Relaxed surfaces of Bi5Hf8B4Hg3 (P-6m2)

Miller indices refer to the conventional cell with roughly a = 3.5 Å, c = 40.3 Å. A slab's termination, or an adsorbate's site, needn't be the most stable one. Unless it was free, the lattice is the bulk crystal's, which may come from another functional.

A (0001) slab (4 B, 5 Bi, 8 Hf and 3 Hg atoms), relaxed in r2SCAN+rVV10 with the first 15 atoms held:
20
Lattice="3.4787 0 0 -1.7393 3.0126 0 0 0 52.3756" pbc="T T F"
Hg 1.739 1.004 12.648
Bi 0 0 15.862
Hf 0 2.008 18.343
B 1.739 1.004 19.613
Hf 0 0 20.824
Bi 0 2.008 23.19
Hf 0 0 25.555
B 1.739 1.004 26.777
Hf 0 2.008 28.01
Bi 0 0 30.369
Hf 0 2.008 32.727
B 1.739 1.004 33.96
Hf 0 0 35.182
Bi 0 2.008 37.547
Hf 0 0 39.914
Hg 1.739 1.004 7.49
Hg 0 2.008 10.074
B 1.739 1.004 41.127
Hf 0 2.008 42.392
Bi 0 0 44.87

A (0001) slab (4 B, 5 Bi, 8 Hf and 3 Hg atoms), relaxed in r2SCAN+rVV10 with the first 16 atoms held:
20
Lattice="3.4787 0 0 -1.7393 3.0126 0 0 0 53.015" pbc="T T F"
Bi 0 0 13.288
Hf 0 2.008 15.769
B 1.739 1.004 17.039
Hf 0 0 18.25
Bi 0 2.008 20.616
Hf 0 0 22.981
B 1.739 1.004 24.203
Hf 0 2.008 25.436
Bi 0 0 27.795
Hf 0 2.008 30.153
B 1.739 1.004 31.386
Hf 0 0 32.608
Bi 0 2.008 34.973
Hf 0 0 37.339
B 1.739 1.004 38.55
Hf 0 2.008 39.82
Hg 0 2.008 7.418
Hg 1.739 1.004 10.076
Bi 0 0 42.303
Hg 1.739 1.004 45.539

A (10-12) slab (16 B, 20 Bi, 32 Hf and 12 Hg atoms), relaxed in r2SCAN+rVV10 with the first 51 atoms held:
80
Lattice="3.4787 0 0 0 41.0338 0 0 0 31.0975" pbc="T T F"
Hf 0 27.664 11.838
Hf 1.739 34.945 11.903
Hg 1.739 21.883 11.995
B 0 2.373 12.144
Hf 1.739 10.863 12.389
Bi 0 32.458 12.549
Bi 1.739 39.707 12.61
B 1.739 28.773 13.017
B 0 9.459 13.196
Hf 1.739 3.434 13.317
Hf 0 37.227 13.257
Bi 0 24.915 13.46
Hg 1.739 19.042 13.603
Hf 0 0.858 13.95
Hf 1.739 8.114 14.012
B 1.739 35.859 14.069
Hg 0 16.349 14.219
Hf 0 29.823 14.189
Bi 0 5.626 14.658
Bi 1.739 13.023 14.74
Hf 1.739 27.222 14.818
Hf 0 34.503 14.883
Hg 0 21.441 14.975
B 1.739 1.931 15.124
Hf 0 10.421 15.369
Bi 1.739 32.016 15.529
Bi 0 39.264 15.59
B 0 28.33 15.997
B 1.739 9.017 16.176
Hf 1.739 36.784 16.237
Hf 0 2.992 16.297
Bi 1.739 24.472 16.44
Hg 0 18.6 16.583
Hf 1.739 0.416 16.93
Hf 0 7.672 16.992
B 0 35.417 17.049
Hg 1.739 15.906 17.199
Hf 1.739 29.381 17.169
Bi 1.739 5.184 17.638
Bi 0 12.58 17.72
Hf 0 26.779 17.798
Hf 1.739 34.061 17.863
Hg 1.739 20.999 17.955
B 0 1.488 18.104
Hf 1.739 9.978 18.349
Bi 0 31.574 18.509
Bi 1.739 38.822 18.57
B 1.739 27.888 18.977
B 0 8.575 19.156
Hf 0 36.342 19.217
Hf 1.739 2.55 19.277
Bi 0 26.016 7.626
Hf 1.739 28.107 9.063
Bi 0 40.219 9.391
B 0 29.238 10.078
Bi 1.739 25.291 10.449
Hf 1.739 37.758 10.415
Hg 0 19.388 10.716
B 0 36.363 11.036
Hf 1.739 1.208 11.108
Hf 1.739 30.272 11.283
Hg 1.739 16.627 11.42
Bi 0 13.278 11.682
Hg 1.739 18.133 19.555
Hf 0 0.014 19.887
Hf 1.739 7.208 19.949
Hg 0 15.427 20.025
Hf 0 29.028 20.024
B 1.739 34.931 20.085
Bi 0 4.722 20.606
Hg 0 20.636 20.66
Hf 0 33.529 20.693
Bi 1.739 11.98 20.836
B 1.739 1.089 21.141
Hf 0 9.434 21.298
Bi 1.739 31.059 21.71
Hf 0 2.236 22.154
B 1.739 7.98 22.172
Hf 0 6.622 22.834
Bi 1.739 4.213 23.9

A (10-11) slab (16 B, 20 Bi, 32 Hf and 12 Hg atoms), relaxed in r2SCAN+rVV10 with the first 40 atoms held:
80
Lattice="3.4787 0 0 1.7393 40.7007 0 0 0 29.6241" pbc="T T F"
Hf 3.479 4.354 11.934
Hg 1.739 17.3 11.888
Bi 3.479 33.021 12.048
Hf 3.479 9.073 12.285
Hg 1.739 22.434 12.269
Hf 3.479 37.829 12.405
Bi 3.479 14.021 12.652
Hf 1.739 1.832 12.754
B 1.739 29.38 12.785
Bi 1.739 6.639 13.111
B 1.739 36.524 13.315
Hf 1.739 11.472 13.47
Bi 3.479 25.564 13.509
B 3.479 2.987 13.847
Hf 3.479 30.513 13.876
Hg 1.739 19.719 14.082
Hf 3.479 35.231 14.226
B 3.479 10.131 14.377
Bi 3.479 40.032 14.583
Hf 1.739 27.965 14.694
Hf 1.739 4.131 14.939
Hg 3.479 17.077 14.893
Bi 1.739 32.798 15.053
Hf 1.739 8.85 15.289
Hg 3.479 22.211 15.274
Hf 1.739 37.606 15.409
Bi 1.739 13.798 15.656
Hf 3.479 1.609 15.759
B 3.479 29.157 15.789
Bi 3.479 6.416 16.115
B 3.479 36.301 16.32
Hf 3.479 11.249 16.474
Bi 1.739 25.341 16.513
B 1.739 2.764 16.851
Hf 1.739 30.29 16.88
Hg 3.479 19.496 17.086
Hf 1.739 35.008 17.231
B 1.739 9.908 17.382
Bi 1.739 39.809 17.587
Hf 3.479 27.742 17.698
Bi 3.479 26.223 7.595
Bi 3.479 40.507 8.285
Hf 1.739 28.409 8.896
Hg 3.479 22.618 9.422
Hf 1.739 38.163 9.527
Bi 1.739 14.051 9.687
B 3.479 29.621 9.823
Hf 3.479 1.94 9.856
B 3.479 36.823 10.26
Bi 1.739 25.743 10.503
Hf 3.479 11.692 10.643
B 1.739 3.161 10.779
Hf 1.739 30.747 10.942
Hg 3.479 19.864 11.049
Hf 1.739 35.488 11.254
B 1.739 10.355 11.382
Bi 1.739 40.26 11.576
Hf 3.479 28.2 11.705
Hg 1.739 16.725 17.66
Hf 3.479 3.925 17.909
Hg 1.739 22.132 18.104
Bi 3.479 32.569 18.055
Hf 3.479 8.603 18.273
Hf 3.479 37.343 18.384
Hf 1.739 1.434 18.734
Bi 3.479 13.414 18.838
B 1.739 28.97 18.852
Bi 1.739 6.176 19.102
B 1.739 36.017 19.376
Hf 1.739 10.915 19.468
Hf 3.479 30.173 19.784
B 3.479 2.605 19.891
Hg 1.739 19.477 19.91
Hf 3.479 34.669 20.097
B 3.479 9.527 20.436
Hg 3.479 16.745 20.369
Hf 1.739 3.818 20.824
Hf 1.739 8.22 21.195
Bi 1.739 32.317 21.322
Bi 3.479 5.902 22.434

A (10-10) slab (16 B, 20 Bi, 32 Hf and 12 Hg atoms), relaxed in r2SCAN+rVV10 with the first 40 atoms held:
80
Lattice="3.4787 0 0 0 40.589 0 0 0 28.0547" pbc="T T F"
Hf 0 2.358 11.517
Bi 0 7.179 11.517
Hf 0 12.026 11.517
Hg 0 20.295 11.517
Hf 0 28.563 11.517
Bi 0 33.41 11.517
Hf 0 38.231 11.517
B 1.739 3.592 12.521
B 1.739 10.756 12.521
Hg 1.739 17.72 12.521
Hg 1.739 22.869 12.521
B 1.739 29.833 12.521
B 1.739 36.997 12.521
Bi 0 0 13.525
Hf 0 4.814 13.525
Hf 0 9.545 13.525
Bi 0 14.507 13.525
Bi 0 26.082 13.525
Hf 0 31.044 13.525
Hf 0 35.776 13.525
Hf 1.739 2.358 14.529
Bi 1.739 7.179 14.529
Hf 1.739 12.026 14.529
Hg 1.739 20.295 14.529
Hf 1.739 28.563 14.529
Bi 1.739 33.41 14.529
Hf 1.739 38.231 14.529
B 0 3.592 15.534
B 0 10.756 15.534
Hg 0 17.72 15.534
Hg 0 22.869 15.534
B 0 29.833 15.534
B 0 36.997 15.534
Bi 1.739 0 16.538
Hf 1.739 4.814 16.538
Hf 1.739 9.545 16.538
Bi 1.739 14.507 16.538
Bi 1.739 26.082 16.538
Hf 1.739 31.044 16.538
Hf 1.739 35.776 16.538
Bi 0 0 7.202
Bi 0 14.316 7.578
Bi 0 26.273 7.578
Hf 1.739 2.24 8.621
Hg 1.739 20.295 8.596
Hf 1.739 38.349 8.621
Hf 1.739 12.033 8.714
Hf 1.739 28.556 8.714
B 0 3.519 9.453
B 0 10.748 9.539
Hg 0 17.689 9.543
Hg 0 22.9 9.543
B 0 29.841 9.539
B 0 37.07 9.453
Bi 1.739 0 10.512
Hf 1.739 4.778 10.543
Bi 1.739 14.569 10.522
Bi 1.739 26.02 10.522
Hf 1.739 35.811 10.543
Hf 1.739 9.539 10.575
Hf 1.739 31.05 10.575
Hf 0 2.4 17.515
Bi 0 7.181 17.54
Hf 0 11.992 17.484
Hf 0 28.597 17.484
Bi 0 33.408 17.54
Hf 0 38.189 17.515
Hg 0 20.295 17.569
Hg 1.739 17.66 18.314
Hg 1.739 22.929 18.314
B 1.739 3.649 18.602
B 1.739 10.705 18.59
B 1.739 29.884 18.59
B 1.739 36.94 18.602
Hf 0 4.937 19.422
Hf 0 9.446 19.434
Hf 0 31.143 19.434
Hf 0 35.652 19.422
Bi 1.739 7.192 20.816
Bi 1.739 33.397 20.816
